Relaxed surfaces of Ca5Al6V4O24 (C2)

Miller indices refer to the conventional cell with roughly a = 12.0 Å, b = 13.2 Å, c = 6.7 Å, beta = 114.5°. A slab's termination, or an adsorbate's site, needn't be the most stable one. Unless it was free, the lattice is the bulk crystal's, which may come from another functional.

A (110) slab (12 Al, 10 Ca, 48 O and 8 V atoms), relaxed in r2SCAN with the first 37 atoms held:
78
Lattice="6.7259 0 0 2.2747 8.4162 0 0 0 31.4106" pbc="T T F"
Ca 6.726 0.419 11.874
O 5.253 5.031 11.92
Al 7.181 5.397 12.008
V 3.789 5.742 12.576
O 5.478 2.315 12.687
O 7.282 7.152 12.763
O 3.788 7.38 13.069
O 1.248 1.544 13.604
Ca 3.363 2.49 13.617
O 7.354 4.414 13.56
Al 6.726 2.784 13.864
O 3.542 4.85 13.976
V 7.037 7.799 14.329
O 3.37 0.373 14.45
Al 1.505 0.037 14.697
O 6.232 0.11 14.847
O 6.738 6.528 15.378
O 6.098 2.763 15.522
Ca 1.76 5.054 15.608
Ca 4.966 4.891 15.802
O 3.878 7.033 15.823
O 3.183 3.248 15.881
O 1.473 1.253 16.411
Al 6.27 1.402 16.757
O 4.349 1.071 16.95
V 2.936 2.021 16.999
O 6.713 4.916 17.294
Al 3.363 7.148 17.536
Ca 6.726 7.275 17.642
O 8.72 8.235 17.641
O 2.848 5.441 17.716
O 6.17 2.446 18.356
O 2.938 2.787 18.529
O 4.732 7.438 18.589
V 6.415 4.1 18.726
Al 2.946 4.574 19.307
O 4.945 4.735 19.354
O 5.375 1.684 7.385
Ca 6.681 3.472 7.662
O 6.869 5.571 7.815
O 3.528 0.11 8.453
O 2.338 8.105 8.517
V 5.208 0.61 8.598
O 1.985 3.311 8.836
Ca 2.076 5.775 9.044
Al 4.137 8.162 9.005
Al 5.819 5.667 9.233
O 4.264 6.485 9.305
O 5.384 3.96 9.427
O 5.411 1.405 10.118
O 1.66 0.922 10.329
V 1.955 2.658 10.378
O 7.04 6.141 10.399
Al 5.266 3.126 10.979
O 7.33 3.35 11.154
O 3.397 2.959 11.254
O 2.408 5.527 11.634
O 7.825 4.568 19.653
Ca 4.47 1.628 19.926
O 6.87 7.64 20.114
O 2.881 6.976 20.434
Al 4.741 7.362 20.36
O 5.909 2.984 21.029
O 3.25 3.971 21.002
O 2.54 0.58 21.198
V 8.175 7.443 21.248
Al 4.887 4.406 21.468
O 5.096 6.14 21.58
Ca 1.225 4.102 21.874
O 6.015 0.539 21.996
O 7.82 6.304 22.484
Al 5.888 2.265 22.69
V 2.513 1.136 22.853
O 4.048 1.895 23.076
O 1.052 2.16 23.104
O 5.658 4.056 23.174
Ca 5.84 6.256 23.594
O 4.74 8.237 23.85

A (100) slab (12 Al, 10 Ca, 48 O and 8 V atoms), relaxed in r2SCAN with the first 32 atoms held:
78
Lattice="6.7259 0 0 0 12.8802 0 0 0 27.7482" pbc="T T F"
O 1.248 2.522 11.764
O 4.732 10.241 11.784
O 6.098 4.69 12.447
O 3.183 5.292 12.409
O 6.713 7.477 12.417
O 2.848 8.151 12.402
O 5.007 12.712 12.928
O 1.513 0.203 13.015
O 0.102 10.754 13.119
O 3.37 2.17 13.165
Al 4.907 10.882 13.48
Al 1.505 2.072 13.57
O 6.232 2.225 13.639
O 2.979 10.546 13.649
V 4.762 1.335 13.71
V 1.515 11.513 13.693
V 6.415 7.775 14.038
O 1.473 4.106 14.099
V 2.936 5.073 14.055
O 4.945 8.665 14.11
Al 2.946 8.512 14.178
Al 6.27 4.442 14.268
O 4.349 4.314 14.629
O 1.082 8.61 14.583
O 2.938 6.643 14.733
O 6.17 6.271 14.82
O 4.464 1.037 15.331
O 1.603 1.71 15.346
O 5.079 11.13 15.301
O 1.268 11.732 15.339
O 6.446 3.801 15.964
O 3.204 8.962 15.985
O 0.272 6.326 7.49
O 3.639 6.473 7.557
O 5.381 8.625 7.748
O 2.043 4.179 7.818
O 5.255 4.215 7.816
O 1.863 8.573 7.788
V 3.648 4.889 8.127
V 0.25 7.911 8.08
Al 0.289 4.706 8.23
Al 3.635 8.139 8.223
O 3.624 5.1 9.813
O 0.18 7.668 9.757
O 0.33 4.741 9.977
O 3.674 8.135 9.965
O 5.433 2.324 10.792
O 1.923 10.438 10.784
Ca 1.872 6.612 11.03
Ca 3.399 3.166 11.137
Ca 5.139 6.357 11.142
Ca 0.038 9.556 11.138
Al 6.621 3.543 11.238
Al 3.261 9.447 11.226
Ca 6.656 0.565 11.356
Ca 4.521 7.005 16.392
Al 1.191 3.006 16.522
Al 4.556 9.983 16.51
Ca 4.413 3.115 16.61
Ca 1.053 9.606 16.611
Ca 6.039 12.797 16.606
Ca 2.58 0.172 16.718
O 2.529 3.998 16.964
O 5.744 8.764 16.956
O 0.778 1.695 17.784
O 4.122 11.181 17.771
O 0.827 11.54 17.935
O 4.271 1.228 17.992
Al 0.817 1.699 19.525
Al 4.163 11.146 19.518
V 0.803 11.329 19.621
V 4.201 1.471 19.668
O 2.408 10.62 19.93
O 5.923 10.655 19.932
O 2.588 2.133 19.96
O 5.796 2.185 20
O 0.812 0.033 20.191
O 4.179 12.766 20.258

A (110) slab (12 Al, 10 Ca, 48 O and 8 V atoms), relaxed in r2SCAN with the first 34 atoms held:
78
Lattice="6.7259 0 0 2.2747 8.4162 0 0 0 31.3445" pbc="T T F"
O 6.022 8.229 12.273
Al 4.094 8.378 12.618
O 8.899 8.047 12.812
V 5.211 0.581 12.861
O 2.262 3.476 13.156
Al 5.638 5.709 13.398
Ca 2.275 5.835 13.504
O 4.269 6.796 13.503
O 5.122 4.001 13.577
O 1.719 1.006 14.218
O 5.213 1.347 14.39
O 7.006 5.998 14.451
V 1.964 2.66 14.588
Al 5.221 3.134 15.169
O 7.219 3.295 15.215
O 3.356 2.948 15.542
O 2.377 5.531 15.802
Ca 6.726 0.419 16.028
O 5.253 5.031 16.074
Al 7.181 5.397 16.161
V 3.789 5.742 16.73
O 5.478 2.315 16.841
O 7.282 7.152 16.916
O 3.788 7.38 17.222
O 7.354 4.414 17.714
O 1.248 1.544 17.757
Ca 3.363 2.49 17.77
Al 6.726 2.784 18.018
O 3.542 4.85 18.13
V 7.037 7.799 18.483
O 3.37 0.373 18.603
Al 1.505 0.037 18.85
O 6.232 0.11 19.001
O 6.738 6.528 19.531
O 4.552 4.093 7.466
O 7.777 4.099 7.583
Ca 4.453 7.39 8.009
Al 2.804 4.086 8.189
V 6.145 4.354 8.275
O 0.973 0.675 8.633
O 2.864 5.836 8.605
O 6.023 5.95 8.898
Ca 5.643 1.085 9.434
O 2.93 2.871 9.423
O 3.529 0.11 9.458
O 6.084 3.362 9.629
Al 2.2 1.28 9.753
V 2.572 6.43 10.24
O 7.889 7.387 10.338
Al 6.057 7.026 10.614
O 4.075 7.112 10.733
O 2.295 5.078 11.178
O 1.649 1.34 11.413
Ca 3.982 3.552 11.613
O 5.444 1.799 11.688
Ca 7.18 3.441 11.743
O 6.139 5.568 11.665
O 6.251 2.965 19.71
Ca 1.392 4.691 19.888
O 3.885 7.018 19.905
O 3.05 3.121 20.111
Ca 4.762 4.898 20.198
O 1.439 1.239 20.361
Al 6.422 1.526 20.932
O 4.6 1.237 21.014
V 3.006 1.755 21.309
Al 3.538 7.414 21.588
O 6.574 5.176 21.778
O 8.822 8.334 21.836
Ca 6.855 7.472 21.92
O 3.331 5.678 22.068
O 2.626 0.011 22.15
O 6.669 2.637 22.411
O 3.041 2.737 22.687
V 6.595 4.137 23.144
Al 3.207 4.413 23.267
O 4.985 4.365 23.852
O 1.442 4.514 23.877

A (22-1) slab (18 Al, 15 Ca, 72 O and 12 V atoms), relaxed in r2SCAN with the first 44 atoms held:
117
Lattice="8.7182 0 0 4.4119 13.3123 0 0 0 27.188" pbc="T T F"
O 5.919 4.596 11.453
Al 5.329 0.455 11.554
Al 2.633 2.092 11.589
Ca 10.429 7.894 11.728
O 6.228 11.389 11.7
O 2.191 5.65 11.849
Al 4.84 10.206 12.156
O 7.049 0.267 12.37
O 6.58 6.865 12.377
Ca 4.471 5.905 12.497
O 8.837 12.469 12.505
O 1.909 0.689 12.609
O 4.473 1.891 12.586
O 8.383 4.895 12.605
O 8.378 8.856 12.595
O 3.495 9.14 12.747
Al 7.099 12.422 12.856
O 1.967 3.23 12.973
V 10.044 4.817 13.016
V 7.129 8.095 13.419
Ca 9.75 10.469 13.531
O 4.39 11.636 13.487
O 6.006 9.411 13.714
V 12.022 12.921 13.848
V 4.777 2.733 14.095
O 4.205 4.335 14.184
Al 3.472 8.486 14.416
O 10.273 5.666 14.495
O 4.109 6.855 14.464
O 6.916 11.859 14.528
Ca 1.526 1.743 14.637
O 10.407 8.414 14.588
O 10.717 12.234 14.641
O 6.358 2.762 14.748
O 7.869 7.298 14.739
O 8.203 0.787 14.94
Ca 7.368 4.945 14.959
O 3.852 1.865 15.194
Al 5.646 10.682 15.168
O 4.164 9.675 15.498
Al 3.574 5.535 15.599
Al 9.596 7.171 15.634
O 8.779 3.156 15.745
Ca 8.674 12.974 15.773
O 7.64 5.958 7.602
O 3.982 0.805 7.803
O 4.504 8.334 8.037
O 10.091 7.489 8.121
Ca 3.368 2.856 8.21
O 8.139 1.915 8.257
Ca 6.161 0.928 8.437
O 1.386 3.799 8.364
O 5.374 3.799 8.609
Al 6.604 5.036 8.574
Al 8.421 7.186 8.556
Al 2.789 8.382 8.616
O 11.164 10.133 8.632
O 7.192 8.508 8.801
O 5.883 13.155 8.855
O 8.12 11.564 8.99
V 7.538 13.119 8.992
V 8.903 2.98 9.255
V 5.58 8.055 9.343
Ca 2.028 5.64 9.59
O 5.933 6.366 9.648
O 7.789 4.263 9.776
O 10.484 12.626 10.026
O 3.193 7.508 10.086
V 10.996 10.994 10.1
O 8.654 6.656 10.316
O 5.926 1.778 10.444
Al 5.233 3.363 10.444
O 3.471 0.662 10.512
O 3.45 3.369 10.51
Ca 7.658 10.067 10.526
O 0.979 2.197 10.571
O 5.521 9.009 10.766
O 3.789 11.089 10.872
Ca 4.838 13.191 10.908
O 9.968 10.097 11.095
Al 7.39 5.609 11.19
Al 7.324 1.977 16.076
O 9.265 10.78 16.158
O 6.743 9.651 16.309
O 2.648 4.126 16.4
O 5.242 5.254 16.475
O 8.802 5.767 16.566
O 2.577 6.846 16.614
Ca 11.511 11.163 16.704
O 5.12 11.76 16.694
Al 9.678 4.278 16.76
O 6.312 0.726 16.926
V 8.276 9.764 17.063
O 8.967 8.222 17.174
O 6.987 3.246 17.426
O 2.839 0.067 17.455
O 0.525 1.326 17.784
Ca 2.963 2.427 17.89
V 5.772 4.497 17.962
V 5.157 12.896 18.039
O 11.679 9.436 18.093
Ca 5.25 9.578 18.111
V 2.979 7.702 18.17
O 9.462 3.871 18.507
O 4.602 7.498 18.504
O 12.259 12.535 18.549
Al 8.223 2.631 18.646
O 7.891 10.529 18.564
Al 6.416 0.426 18.711
O 4.546 3.698 18.734
Ca 8.749 6.241 18.786
Al 7.819 12.345 18.784
O 6.665 5.445 18.998
O 9.361 12.95 19.194
O 10.708 7.107 19.375
O 6.085 12.287 19.376
O 7.202 1.682 19.616
